Relaxed structures from a DFT study of S on Si's site at the extrinsic stacking fault on (111) in SiC (F-43m)

They can include metastable forms and reference structures, such as a clean host or a free molecule. Learned potentials proposed many of the starting structures, and made any amorphous part.

A guest at one site (C120SSi119), relaxed in r2SCAN:
240
Lattice="9.2414 -5.3355 0 0 10.671 0 0 0 25.1666" pbc="T T T"
Si 4.648 2.684 0.018
C 4.715 2.722 1.839
C 4.611 -2.65 1.879
C 7.691 -2.662 1.882
C 3.053 -0.034 1.885
C 6.17 0.01 1.879
C 1.497 2.66 1.884
C 7.726 2.66 1.878
C 0.011 5.319 1.879
C 3.093 5.338 1.879
C 9.226 5.327 1.872
C 6.167 5.361 1.878
C 1.54 7.991 1.882
Si 9.2 -3.585 2.524
Si 6.155 -3.549 2.505
Si 4.652 -0.879 2.511
Si 7.703 -0.888 2.506
Si 6.148 1.805 2.484
Si 4.637 4.422 2.484
Si 7.688 4.439 2.498
Si 1.565 4.468 2.511
Si 0.004 7.105 2.505
Si 3.083 7.115 2.506
Si 1.496 9.759 2.524
S 2.651 1.531 2.682
C 9.216 -3.559 4.405
C 4.613 -0.888 4.391
C 7.696 -0.891 4.393
C 3.046 1.758 4.426
C 6.161 1.778 4.384
C 9.237 1.768 4.394
C 1.538 4.439 4.391
C 4.621 4.446 4.384
C 7.693 4.442 4.392
C 3.077 7.111 4.393
C 6.15 7.115 4.394
C 1.525 9.76 4.406
Si 6.159 -1.782 5.021
Si 9.229 -1.783 5.024
Si 1.488 0.859 5.032
Si 4.645 0.884 5.009
Si 7.695 0.887 5.015
Si 9.226 3.542 5.027
Si 3.088 3.581 5.009
Si 6.152 3.552 5.016
Si 1.536 6.225 5.021
Si 4.615 6.221 5.015
Si 7.681 6.219 5.027
Si 3.071 8.884 5.024
C 6.152 -1.782 6.907
C 9.233 -1.782 6.909
C 1.52 0.878 6.917
C 4.603 0.888 6.895
C 7.691 0.885 6.906
C 3.071 3.542 6.895
C 9.229 3.549 6.913
C 6.152 3.552 6.907
C 1.532 6.219 6.907
C 4.612 6.219 6.906
C 7.688 6.218 6.913
C 3.073 8.887 6.909
Si 7.692 -2.673 7.535
Si 3.067 -0.006 7.533
Si 6.151 -0.004 7.531
Si 9.232 -0.004 7.535
Si 1.528 2.659 7.533
Si 4.614 2.664 7.53
Si 7.69 2.662 7.538
Si 3.072 5.329 7.531
Si 6.15 5.329 7.538
Si 9.225 5.326 7.544
Si 1.532 7.998 7.535
Si 4.613 7.997 7.535
C 7.694 -2.671 9.422
C 3.074 -0.004 9.42
C 6.152 -0.002 9.418
C 9.235 -0.003 9.422
C 1.534 2.664 9.42
C 4.613 2.663 9.418
C 7.693 2.663 9.424
C 3.074 5.329 9.418
C 6.153 5.331 9.424
C 9.232 5.33 9.428
C 1.534 7.999 9.422
C 4.615 7.999 9.422
Si 9.235 -3.56 10.055
Si 4.614 -0.893 10.053
Si 7.694 -0.892 10.053
Si 3.074 1.775 10.053
Si 6.154 1.775 10.054
Si 9.235 1.775 10.055
Si 1.534 4.442 10.053
Si 4.614 4.442 10.054
Si 7.693 4.442 10.058
Si 3.075 7.109 10.053
Si 6.155 7.11 10.055
Si 1.534 9.778 10.055
C 9.238 -3.558 11.947
C 4.617 -0.891 11.946
C 7.697 -0.89 11.946
C 3.077 1.777 11.946
C 6.157 1.777 11.947
C 9.238 1.777 11.948
C 1.537 4.445 11.946
C 4.617 4.444 11.947
C 7.697 4.444 11.95
C 3.077 7.111 11.946
C 6.158 7.112 11.948
C 1.537 9.78 11.947
Si 7.698 -2.669 12.573
Si 3.078 -0.002 12.573
Si 6.158 -0.002 12.573
Si 9.238 -0.001 12.573
Si 1.538 2.666 12.573
Si 4.617 2.666 12.573
Si 7.698 2.666 12.574
Si 3.077 5.334 12.573
Si 6.158 5.334 12.574
Si 9.239 5.334 12.573
Si 1.538 8.001 12.573
Si 4.618 8.002 12.573
C 4.621 -2.668 14.459
C 7.701 -2.667 14.459
C 0.001 0 14.459
C 3.081 0 14.459
C 6.161 0 14.459
C 1.541 2.668 14.459
C 4.621 2.668 14.46
C 7.701 2.667 14.46
C 0 5.336 14.459
C 3.081 5.336 14.459
C 6.161 5.336 14.46
C 1.541 8.003 14.459
Si 7.702 -4.446 15.092
Si 3.081 -1.778 15.093
Si 6.162 -1.778 15.093
Si 1.542 0.89 15.092
Si 4.622 0.89 15.093
Si 7.702 0.889 15.093
Si 0.001 3.558 15.093
Si 3.081 3.558 15.093
Si 6.162 3.557 15.093
Si 1.541 6.225 15.093
Si 4.621 6.225 15.093
Si 0.001 8.893 15.092
C 7.705 -4.444 16.984
C 3.084 -1.776 16.985
C 6.165 -1.777 16.985
C 1.545 0.892 16.984
C 4.625 0.891 16.986
C 7.705 0.891 16.985
C 0.004 3.559 16.985
C 3.085 3.56 16.986
C 6.165 3.559 16.985
C 1.544 6.227 16.985
C 4.624 6.227 16.985
C 0.004 8.895 16.984
Si 4.625 -2.665 17.612
Si 7.706 -2.665 17.612
Si 0.006 0.003 17.61
Si 3.085 0.003 17.611
Si 6.166 0.002 17.612
Si 1.545 2.671 17.611
Si 4.626 2.671 17.611
Si 7.706 2.67 17.611
Si 0.004 5.338 17.612
Si 3.085 5.339 17.612
Si 6.165 5.338 17.611
Si 1.545 8.006 17.612
C 4.628 -2.663 19.499
C 7.709 -2.664 19.499
C 0.009 0.005 19.496
C 3.089 0.004 19.498
C 6.169 0.003 19.5
C 1.548 2.672 19.498
C 4.629 2.672 19.498
C 7.709 2.672 19.497
C 0.007 5.339 19.499
C 3.087 5.341 19.5
C 6.169 5.34 19.497
C 1.547 8.008 19.499
Si 6.168 -3.553 20.127
Si 1.549 -0.884 20.126
Si 4.629 -0.885 20.128
Si 7.71 -0.886 20.129
Si 0.009 1.783 20.126
Si 3.089 1.783 20.126
Si 6.17 1.783 20.126
Si 1.548 4.451 20.128
Si 4.629 4.452 20.126
Si 7.711 4.452 20.123
Si 0.007 7.118 20.127
Si 3.088 7.12 20.129
C 6.17 -3.551 22.014
C 1.551 -0.882 22.015
C 4.631 -0.882 22.017
C 7.713 -0.885 22.019
C 0.011 1.784 22.015
C 3.091 1.785 22.014
C 6.173 1.785 22.012
C 1.552 4.451 22.017
C 4.632 4.454 22.012
C 7.716 4.455 22.005
C 0.01 7.119 22.014
C 3.09 7.123 22.019
Si 7.711 -4.441 22.64
Si 3.09 -1.769 22.645
Si 6.171 -1.774 22.644
Si 1.552 0.896 22.638
Si 4.634 0.9 22.643
Si 7.711 0.895 22.644
Si 0.013 3.56 22.645
Si 3.097 3.563 22.642
Si 6.177 3.566 22.637
Si 1.55 6.231 22.644
Si 4.631 6.231 22.644
Si 0.01 8.898 22.64
C 7.712 -4.438 24.526
C 3.088 -1.765 24.544
C 6.171 -1.772 24.531
C 1.551 0.895 24.534
C 4.635 0.903 24.529
C 7.712 0.893 24.531
C 0.016 3.556 24.544
C 3.1 3.563 24.529
C 6.182 3.569 24.508
C 1.551 6.23 24.531
C 4.629 6.233 24.531
C 0.012 8.898 24.526
Si 3.101 0.025 25.134
Si 1.572 2.673 25.134
Si 4.63 -2.66 25.158
Si 7.707 -2.666 25.161
Si 0 0 25.155
Si 6.169 0.008 25.159
Si 7.71 2.676 25.157
Si 0.012 5.339 25.158
Si 3.091 5.338 25.159
Si 6.172 5.339 25.157
Si 1.545 8.008 25.161

A guest at one site (C120SSi119), relaxed in r2SCAN:
240
Lattice="9.2414 -5.3355 0 0 10.671 0 0 0 25.1666" pbc="T T T"
Si 4.627 -2.671 0.006
Si 7.713 -2.653 0.028
Si 3.088 -0.017 0.028
Si 6.161 0 0.002
Si 1.529 2.683 0.028
Si 4.614 2.664 0.006
Si 7.683 2.671 0.028
Si 0 5.343 0.006
Si 3.08 5.336 0.002
Si 6.154 5.318 0.028
Si 1.559 8.006 0.028
C 4.623 -2.669 1.889
C 7.707 -2.67 1.896
C 3.076 -0.003 1.896
C 6.161 0 1.887
C 1.535 2.666 1.896
C 4.619 2.667 1.889
C 7.701 2.674 1.896
C 0 5.338 1.889
C 3.081 5.336 1.887
C 6.166 5.332 1.896
C 1.541 8.01 1.896
C 0 0 2.003
Si 6.166 -3.56 2.52
Si 1.511 -0.872 2.531
Si 4.618 -0.891 2.523
Si 7.704 -0.89 2.523
Si 0 1.744 2.531
Si 3.075 1.776 2.52
Si 6.161 1.782 2.523
Si 1.538 4.445 2.523
Si 4.623 4.445 2.523
Si 7.731 4.464 2.531
Si 0 7.12 2.52
Si 3.081 7.117 2.523
C 6.163 -3.558 4.405
C 1.553 -0.897 4.426
C 4.623 -0.891 4.407
C 7.702 -0.886 4.407
C 0 1.794 4.426
C 3.078 1.777 4.405
C 6.158 1.778 4.407
C 1.54 4.449 4.407
C 4.619 4.445 4.407
C 7.688 4.439 4.426
C 0 7.117 4.405
C 3.083 7.113 4.407
Si 7.706 -4.449 5.037
Si 3.083 -1.78 5.041
Si 6.163 -1.779 5.033
Si 1.536 0.887 5.037
Si 4.619 0.888 5.033
Si 7.701 0.892 5.033
Si 0 3.56 5.041
Si 3.078 3.556 5.033
Si 6.159 3.556 5.041
Si 1.54 6.227 5.033
Si 4.623 6.224 5.033
Si 0 8.898 5.037
C 7.701 -4.446 6.925
C 3.086 -1.781 6.928
C 6.163 -1.779 6.92
C 1.541 0.89 6.925
C 4.62 0.888 6.92
C 7.701 0.891 6.92
C 0 3.563 6.928
C 3.079 3.557 6.92
C 6.156 3.554 6.927
C 1.541 6.227 6.92
C 4.622 6.224 6.92
C 0 8.892 6.925
Si 4.624 -2.669 7.548
Si 7.703 -2.667 7.548
Si 0 0 7.548
Si 3.08 -0.001 7.547
Si 6.161 0 7.545
Si 1.539 2.669 7.548
Si 4.618 2.666 7.548
Si 7.7 2.669 7.547
Si 0 5.339 7.548
Si 3.081 5.336 7.545
Si 6.161 5.334 7.547
Si 1.542 8.004 7.548
C 4.623 -2.669 9.435
C 7.701 -2.667 9.434
C 0 0 9.435
C 3.081 0 9.434
C 6.161 0 9.432
C 1.54 2.669 9.434
C 4.619 2.667 9.435
C 7.701 2.668 9.434
C 0 5.338 9.435
C 3.081 5.336 9.432
C 6.161 5.335 9.434
C 1.541 8.003 9.434
Si 6.162 -3.557 10.064
Si 1.541 -0.889 10.063
Si 4.621 -0.89 10.063
Si 7.701 -0.888 10.063
Si 0 1.779 10.063
Si 3.08 1.778 10.064
Si 6.16 1.779 10.063
Si 1.54 4.447 10.063
Si 4.62 4.446 10.063
Si 7.701 4.446 10.063
Si 0 7.115 10.064
Si 3.081 7.114 10.063
C 6.161 -3.557 11.956
C 1.54 -0.889 11.956
C 4.621 -0.889 11.955
C 7.701 -0.889 11.955
C 0 1.779 11.956
C 3.08 1.778 11.956
C 6.161 1.779 11.955
C 1.54 4.447 11.955
C 4.62 4.446 11.955
C 7.701 4.446 11.956
C 0 7.115 11.956
C 3.081 7.114 11.955
Si 4.621 -2.668 12.578
Si 7.701 -2.667 12.578
Si 0 0 12.578
Si 3.081 0 12.578
Si 6.161 0 12.578
Si 1.54 2.668 12.578
Si 4.62 2.668 12.578
Si 7.701 2.668 12.578
Si 0 5.336 12.578
Si 3.081 5.336 12.578
Si 6.161 5.336 12.578
Si 1.54 8.003 12.578
C 4.621 -2.667 14.464
C 7.701 -2.667 14.464
C 0 0 14.464
C 3.081 0 14.464
C 6.161 0 14.464
C 1.541 2.668 14.464
C 4.621 2.668 14.464
C 7.701 2.668 14.464
C 0 5.336 14.464
C 3.081 5.336 14.464
C 6.161 5.336 14.464
C 1.54 8.003 14.464
Si 7.701 -4.446 15.094
Si 3.08 -1.778 15.093
Si 6.16 -1.778 15.094
Si 1.541 0.89 15.094
Si 4.621 0.89 15.094
Si 7.701 0.889 15.094
Si 0 3.557 15.093
Si 3.081 3.558 15.094
Si 6.161 3.557 15.093
Si 1.54 6.224 15.094
Si 4.62 6.225 15.094
Si 0 8.892 15.094
C 7.701 -4.446 16.986
C 3.08 -1.778 16.985
C 6.16 -1.778 16.987
C 1.541 0.89 16.986
C 4.622 0.89 16.987
C 7.701 0.888 16.987
C 0 3.556 16.985
C 3.082 3.558 16.987
C 6.162 3.558 16.985
C 1.54 6.223 16.987
C 4.619 6.226 16.987
C 0 8.892 16.986
Si 4.619 -2.666 17.609
Si 7.7 -2.667 17.608
Si 0 0 17.608
Si 3.082 0.001 17.608
Si 6.161 0 17.612
Si 1.542 2.669 17.608
Si 4.623 2.669 17.609
Si 7.701 2.666 17.608
Si 0 5.333 17.609
Si 3.08 5.336 17.612
Si 6.159 5.336 17.608
Si 1.54 8.002 17.608
C 4.617 -2.666 19.496
C 7.698 -2.666 19.494
C 0 0 19.496
C 3.083 0.002 19.494
C 6.161 0 19.501
C 1.543 2.67 19.494
C 4.624 2.67 19.496
C 7.701 2.665 19.494
C 0 5.332 19.496
C 3.08 5.336 19.501
C 6.158 5.337 19.494
C 1.54 8 19.494
Si 6.156 -3.554 20.116
Si 1.546 -0.892 20.112
Si 4.62 -0.889 20.126
Si 7.701 -0.889 20.126
Si 0 1.785 20.112
Si 3.085 1.781 20.116
Si 6.161 1.779 20.126
Si 1.54 4.446 20.126
Si 4.621 4.446 20.126
Si 7.696 4.443 20.112
Si 0 7.109 20.116
Si 3.08 7.114 20.126
C 6.157 -3.554 22.002
C 1.552 -0.896 21.996
C 4.623 -0.89 22.018
C 7.701 -0.887 22.018
C 0 1.792 21.996
C 3.085 1.781 22.002
C 6.159 1.777 22.018
C 1.54 4.449 22.018
C 4.619 4.445 22.018
C 7.69 4.44 21.996
C 0 7.109 22.002
C 3.082 7.113 22.018
Si 7.706 -4.449 22.591
Si 3.084 -1.781 22.639
Si 6.164 -1.78 22.641
Si 1.536 0.887 22.591
Si 4.617 0.888 22.641
Si 7.701 0.893 22.641
Si 0 3.562 22.639
Si 3.077 3.555 22.641
Si 6.157 3.555 22.639
Si 1.54 6.229 22.641
Si 4.624 6.223 22.641
Si 0 8.898 22.591
C 7.684 -4.436 24.491
C 3.08 -1.778 24.536
C 6.17 -1.789 24.533
C 1.557 0.899 24.491
C 4.607 0.887 24.533
C 7.706 0.902 24.533
C 3.072 3.547 24.533
C 0 3.557 24.536
C 6.162 3.558 24.536
C 1.535 6.238 24.533
C 4.634 6.223 24.533
C 0 8.873 24.491
S 0 0 24.642

A guest at one site (C120SSi119), relaxed in r2SCAN:
240
Lattice="9.2414 -5.3355 0 0 10.671 0 0 0 25.1666" pbc="T T T"
Si 7.66 2.647 0.009
Si 6.123 5.31 0.009
S 8.817 5.091 0.167
C 4.619 -2.667 1.878
C 7.702 -2.673 1.876
C 3.084 0.002 1.869
C 6.16 -0.008 1.879
C 7.69 2.649 1.89
C 1.544 2.67 1.869
C 4.616 2.665 1.877
C 0 5.334 1.878
C 3.073 5.339 1.879
C 6.139 5.336 1.89
C 9.21 5.317 1.911
C 1.536 8.007 1.875
Si 1.568 -0.893 2.494
Si 4.618 -0.89 2.5
Si 7.7 -0.887 2.506
Si 0.011 1.805 2.494
Si 3.075 1.776 2.501
Si 6.149 1.766 2.512
Si 9.235 1.772 2.509
Si 1.538 4.444 2.5
Si 4.603 4.442 2.512
Si 7.652 4.418 2.517
Si 3.082 7.112 2.506
Si 6.152 7.112 2.509
C 9.235 -3.57 4.38
C 4.614 -0.892 4.391
C 7.697 -0.893 4.392
C 3.075 1.776 4.392
C 6.152 1.773 4.398
C 9.238 1.776 4.394
C 1.535 4.442 4.391
C 4.611 4.442 4.398
C 7.684 4.437 4.402
C 3.075 7.112 4.392
C 6.156 7.113 4.393
C 1.526 9.783 4.38
Si 6.155 -1.78 5.02
Si 9.236 -1.783 5.016
Si 1.536 0.887 5.015
Si 4.613 0.885 5.023
Si 7.696 0.886 5.02
Si 6.148 3.549 5.03
Si 3.073 3.553 5.023
Si 9.231 3.553 5.018
Si 1.536 6.221 5.02
Si 4.615 6.222 5.02
Si 7.692 6.218 5.018
Si 3.074 8.891 5.016
C 6.157 -1.779 6.908
C 9.238 -1.783 6.904
C 1.536 0.887 6.904
C 4.616 0.887 6.91
C 7.698 0.887 6.908
C 3.076 3.555 6.91
C 6.155 3.554 6.914
C 9.238 3.556 6.906
C 1.538 6.222 6.908
C 4.617 6.224 6.908
C 7.698 6.223 6.906
C 3.075 8.892 6.904
Si 7.698 -2.67 7.534
Si 3.077 -0.001 7.535
Si 6.158 -0.001 7.536
Si 9.239 -0.003 7.534
Si 1.537 2.665 7.535
Si 4.616 2.665 7.539
Si 7.698 2.666 7.536
Si 3.078 5.334 7.536
Si 6.158 5.334 7.536
Si 9.238 5.334 7.534
Si 1.537 8.002 7.534
Si 4.617 8.003 7.534
C 4.62 -2.667 9.421
C 7.701 -2.667 9.421
C 0 0 9.421
C 3.079 0 9.422
C 6.161 0 9.422
C 1.539 2.667 9.422
C 4.62 2.667 9.425
C 7.701 2.668 9.422
C 0 5.335 9.421
C 3.08 5.336 9.422
C 6.161 5.336 9.422
C 1.54 8.003 9.421
Si 6.161 -3.556 10.054
Si 1.54 -0.889 10.055
Si 4.621 -0.888 10.054
Si 7.702 -0.889 10.054
Si 0 1.779 10.055
Si 3.08 1.779 10.056
Si 6.161 1.779 10.055
Si 1.541 4.446 10.054
Si 4.621 4.447 10.055
Si 7.702 4.447 10.055
Si 0.001 7.114 10.054
Si 3.081 7.115 10.054
C 6.164 -3.554 11.947
C 1.543 -0.887 11.947
C 4.624 -0.887 11.947
C 7.705 -0.887 11.947
C 0.003 1.781 11.947
C 3.083 1.781 11.948
C 6.165 1.781 11.948
C 1.544 4.448 11.947
C 4.624 4.449 11.948
C 7.705 4.449 11.947
C 0.004 7.116 11.947
C 3.084 7.117 11.947
Si 4.625 -2.665 12.573
Si 7.705 -2.665 12.573
Si 0.004 0.003 12.573
Si 3.084 0.002 12.574
Si 6.165 0.003 12.573
Si 1.544 2.67 12.574
Si 4.625 2.67 12.573
Si 7.706 2.67 12.573
Si 0.004 5.338 12.573
Si 3.084 5.338 12.573
Si 6.165 5.339 12.573
Si 1.544 8.006 12.573
C 4.628 -2.663 14.46
C 7.708 -2.663 14.46
C 0.007 0.005 14.46
C 3.088 0.004 14.46
C 6.168 0.004 14.46
C 1.547 2.672 14.46
C 4.628 2.672 14.459
C 7.709 2.672 14.459
C 0.007 5.34 14.46
C 3.087 5.34 14.46
C 6.168 5.341 14.459
C 1.548 8.008 14.46
Si 7.709 -4.441 15.093
Si 3.088 -1.774 15.094
Si 6.169 -1.774 15.093
Si 1.548 0.894 15.093
Si 4.629 0.894 15.092
Si 7.709 0.894 15.093
Si 0.007 3.562 15.094
Si 3.088 3.562 15.092
Si 6.17 3.562 15.091
Si 1.548 6.23 15.093
Si 4.628 6.23 15.093
Si 0.008 8.897 15.093
C 7.712 -4.439 16.985
C 3.092 -1.773 16.987
C 6.172 -1.772 16.986
C 1.551 0.896 16.985
C 4.632 0.896 16.984
C 7.712 0.896 16.986
C 0.01 3.565 16.987
C 3.092 3.564 16.984
C 6.174 3.565 16.983
C 1.551 6.232 16.986
C 4.632 6.231 16.986
C 0.012 8.899 16.985
Si 4.633 -2.662 17.614
Si 7.713 -2.661 17.613
Si 0.012 0.007 17.611
Si 3.093 0.007 17.611
Si 6.172 0.007 17.612
Si 1.552 2.675 17.611
Si 4.634 2.676 17.608
Si 7.713 2.675 17.611
Si 0.011 5.344 17.614
Si 3.091 5.342 17.612
Si 6.173 5.342 17.611
Si 1.552 8.01 17.613
C 4.636 -2.662 19.503
C 7.716 -2.66 19.501
C 0.014 0.009 19.498
C 3.096 0.009 19.496
C 6.174 0.007 19.498
C 1.556 2.678 19.496
C 4.639 2.679 19.49
C 7.715 2.677 19.499
C 0.013 5.346 19.503
C 3.093 5.344 19.498
C 6.176 5.344 19.499
C 1.554 8.013 19.501
Si 6.178 -3.551 20.13
Si 1.557 -0.876 20.127
Si 4.634 -0.881 20.129
Si 7.714 -0.881 20.129
Si 0.02 1.787 20.127
Si 3.1 1.79 20.122
Si 6.174 1.787 20.124
Si 1.554 4.454 20.129
Si 4.634 4.454 20.124
Si 7.716 4.455 20.122
Si 0.013 7.126 20.13
Si 3.094 7.121 20.129
C 6.18 -3.555 22.028
C 1.558 -0.873 22.014
C 4.635 -0.883 22.016
C 7.715 -0.881 22.016
C 0.023 1.786 22.014
C 3.105 1.793 21.993
C 6.176 1.786 22.011
C 1.552 4.456 22.016
C 4.635 4.456 22.011
C 7.715 4.455 22.018
C 0.011 7.13 22.029
C 3.094 7.122 22.016
Si 7.736 -4.439 22.619
Si 3.092 -1.768 22.644
Si 6.176 -1.772 22.643
Si 4.633 0.9 22.642
Si 7.709 0.896 22.646
Si 0.014 3.562 22.644
Si 3.095 3.562 22.642
Si 6.165 3.559 22.64
Si 1.553 6.235 22.643
Si 4.63 6.229 22.646
Si 0.024 8.92 22.619
Si 1.571 0.907 22.67
C 3.093 -1.767 24.53
C 6.175 -1.793 24.531
C 1.638 0.946 24.491
C 4.649 0.884 24.529
C 7.705 0.879 24.533
C 9.217 3.526 24.536
C 0.016 3.562 24.53
C 3.09 3.584 24.529
C 6.149 3.55 24.523
C 1.534 6.245 24.531
C 4.614 6.233 24.533
C 7.661 6.219 24.536
Si 3.072 0.029 25.136
Si 1.56 2.646 25.136
Si 4.611 2.662 25.149
Si 4.626 -2.664 25.158
Si 7.73 -2.644 25.162
Si 6.168 -0.007 25.156
Si 0.006 5.339 25.158
Si 3.078 5.346 25.156
Si 1.575 8.016 25.162

A guest at one site (C120SSi119), relaxed in r2SCAN:
240
Lattice="9.2414 -5.3355 0 0 10.671 0 0 0 25.1666" pbc="T T T"
Si 3.123 -0.027 0.009
Si 1.586 7.98 0.009
S 0.424 -0.245 0.165
C 4.629 -2.672 1.877
C 7.702 -2.667 1.869
C 0.036 -0.02 1.91
C 3.107 -0.002 1.89
C 6.172 0.001 1.879
C 1.543 2.661 1.876
C 4.626 2.666 1.878
C 7.709 2.67 1.876
C 0.004 5.332 1.878
C 3.085 5.326 1.879
C 6.161 5.335 1.869
C 1.555 7.982 1.89
Si 6.17 -3.562 2.501
Si 9.234 -3.533 2.494
Si 1.593 -0.919 2.517
Si 4.642 -0.895 2.512
Si 7.707 -0.893 2.5
Si 3.093 1.775 2.509
Si 6.164 1.775 2.506
Si 1.545 4.446 2.506
Si 4.627 4.444 2.5
Si 7.677 4.441 2.494
Si 0.01 7.105 2.509
Si 3.097 7.099 2.512
C 6.17 -3.562 4.392
C 1.561 -0.901 4.402
C 4.634 -0.896 4.398
C 7.711 -0.895 4.391
C 0.01 1.763 4.38
C 3.089 1.775 4.393
C 6.17 1.775 4.392
C 1.548 4.44 4.392
C 4.631 4.442 4.391
C 7.72 4.445 4.38
C 0.007 7.109 4.393
C 3.093 7.106 4.398
Si 7.709 -4.45 5.015
Si 3.098 -1.788 5.029
Si 6.172 -1.785 5.023
Si 1.553 0.881 5.018
Si 4.63 0.884 5.02
Si 7.709 0.883 5.02
Si 0.009 3.55 5.016
Si 3.09 3.553 5.02
Si 6.171 3.553 5.016
Si 1.549 6.22 5.02
Si 4.632 6.219 5.023
Si 0.014 8.886 5.018
C 7.709 -4.451 6.904
C 3.091 -1.784 6.914
C 6.169 -1.783 6.91
C 1.547 0.886 6.906
C 4.628 0.886 6.908
C 7.708 0.885 6.907
C 0.007 3.55 6.904
C 3.088 3.554 6.907
C 6.171 3.555 6.904
C 1.547 6.221 6.908
C 4.629 6.22 6.91
C 0.007 8.889 6.906
Si 4.629 -2.672 7.539
Si 7.708 -2.672 7.535
Si 0.007 -0.004 7.534
Si 3.087 -0.004 7.536
Si 6.167 -0.004 7.536
Si 1.547 2.664 7.534
Si 4.628 2.665 7.533
Si 7.709 2.664 7.534
Si 0.006 5.331 7.533
Si 3.087 5.332 7.536
Si 6.169 5.332 7.535
Si 1.547 8 7.536
C 4.626 -2.67 9.425
C 7.706 -2.67 9.422
C 0.004 -0.002 9.421
C 3.084 -0.001 9.422
C 6.165 -0.002 9.422
C 1.544 2.666 9.421
C 4.625 2.667 9.421
C 7.705 2.666 9.421
C 0.004 5.333 9.421
C 3.084 5.334 9.422
C 6.166 5.333 9.422
C 1.544 8.001 9.422
Si 6.165 -3.559 10.056
Si 1.543 -0.891 10.054
Si 4.624 -0.891 10.055
Si 7.704 -0.891 10.054
Si 0.004 1.777 10.054
Si 3.084 1.778 10.054
Si 6.164 1.777 10.054
Si 1.543 4.444 10.054
Si 4.624 4.445 10.054
Si 7.705 4.444 10.054
Si 0.003 7.112 10.054
Si 3.084 7.112 10.055
C 6.162 -3.557 11.948
C 1.54 -0.889 11.947
C 4.621 -0.889 11.948
C 7.701 -0.889 11.947
C 0 1.779 11.947
C 3.081 1.779 11.947
C 6.161 1.779 11.947
C 1.54 4.446 11.947
C 4.621 4.447 11.947
C 7.702 4.446 11.947
C 0 7.114 11.947
C 3.08 7.114 11.948
Si 4.62 -2.667 12.573
Si 7.701 -2.667 12.573
Si 0 0 12.573
Si 3.08 0.001 12.573
Si 6.161 0.001 12.573
Si 1.54 2.668 12.573
Si 4.62 2.668 12.573
Si 7.701 2.668 12.573
Si -0.001 5.336 12.573
Si 3.08 5.336 12.573
Si 6.161 5.336 12.573
Si 1.539 8.004 12.573
C 9.238 -5.333 14.46
C 4.617 -2.665 14.459
C 7.698 -2.665 14.46
C 3.077 0.003 14.459
C 6.158 0.003 14.46
C 9.238 0.002 14.46
C 1.537 2.67 14.46
C 4.617 2.67 14.46
C 7.697 2.67 14.46
C 3.077 5.337 14.46
C 6.157 5.337 14.46
C 1.536 8.005 14.459
Si 7.697 -4.444 15.093
Si 3.075 -1.775 15.091
Si 6.157 -1.776 15.092
Si 9.238 -1.775 15.094
Si 1.536 0.892 15.093
Si 4.617 0.892 15.093
Si 7.697 0.892 15.093
Si 3.076 3.559 15.093
Si 6.157 3.559 15.094
Si 9.237 3.56 15.093
Si 1.536 6.227 15.093
Si 4.616 6.227 15.092
C 7.694 -4.442 16.985
C 3.071 -1.773 16.982
C 6.153 -1.774 16.984
C 9.235 -1.773 16.987
C 1.533 0.894 16.985
C 4.613 0.893 16.986
C 7.694 0.894 16.986
C 3.073 3.561 16.986
C 6.153 3.56 16.987
C 9.234 3.562 16.985
C 1.533 6.229 16.986
C 4.613 6.229 16.984
Si 9.233 -5.33 17.611
Si 4.611 -2.662 17.607
Si 7.693 -2.662 17.611
Si 3.072 0.005 17.611
Si 6.154 0.004 17.612
Si 9.234 0.006 17.614
Si 1.533 2.672 17.613
Si 4.612 2.671 17.614
Si 7.694 2.673 17.613
Si 3.074 5.34 17.612
Si 6.152 5.34 17.611
Si 1.532 8.009 17.611
C 9.231 -5.329 19.498
C 4.606 -2.659 19.49
C 7.689 -2.66 19.496
C 3.069 0.006 19.499
C 6.152 0.006 19.498
C 9.232 0.009 19.503
C 1.529 2.673 19.501
C 4.609 2.672 19.503
C 7.691 2.675 19.501
C 3.071 5.341 19.498
C 6.149 5.342 19.496
C 1.53 8.01 19.499
Si 9.225 -3.551 20.127
Si 6.145 -3.547 20.122
Si 1.529 -0.882 20.122
Si 4.611 -0.884 20.124
Si 7.691 -0.883 20.129
Si 3.067 1.782 20.13
Si 6.151 1.784 20.129
Si 9.232 1.788 20.13
Si 1.531 4.453 20.129
Si 4.611 4.452 20.129
Si 7.688 4.457 20.127
Si 3.071 7.12 20.124
C 9.222 -3.551 22.014
C 6.14 -3.545 21.993
C 1.53 -0.883 22.018
C 4.61 -0.881 22.011
C 7.692 -0.881 22.016
C 3.065 1.778 22.029
C 6.151 1.785 22.015
C 9.234 1.793 22.028
C 1.53 4.452 22.015
C 4.61 4.45 22.016
C 7.687 4.461 22.014
C 3.068 7.119 22.011
Si 3.08 -1.778 22.64
Si 6.15 -1.775 22.642
Si 9.231 -1.776 22.644
Si 1.509 0.895 22.619
Si 4.615 0.891 22.646
Si 7.692 0.898 22.643
Si 3.069 3.561 22.643
Si 6.153 3.565 22.644
Si 9.221 3.582 22.619
Si 1.536 6.229 22.646
Si 4.612 6.233 22.642
Si 7.673 -4.43 22.669
C 7.605 -4.391 24.49
C 3.096 -1.787 24.523
C 6.155 -1.753 24.529
C 9.229 -1.776 24.53
C 1.583 0.881 24.537
C 4.631 0.896 24.533
C 7.71 0.907 24.531
C 3.07 3.54 24.531
C 6.153 3.567 24.53
C 1.54 6.213 24.533
C 4.596 6.217 24.53
C 0.029 8.859 24.537
Si 4.634 -2.675 25.149
Si 7.685 -2.691 25.136
Si 6.173 5.362 25.136
Si 6.167 0.008 25.157
Si 9.239 0.001 25.158
Si 1.515 2.689 25.162
Si 4.619 2.669 25.158
Si 7.67 2.679 25.162
Si 3.077 5.327 25.157
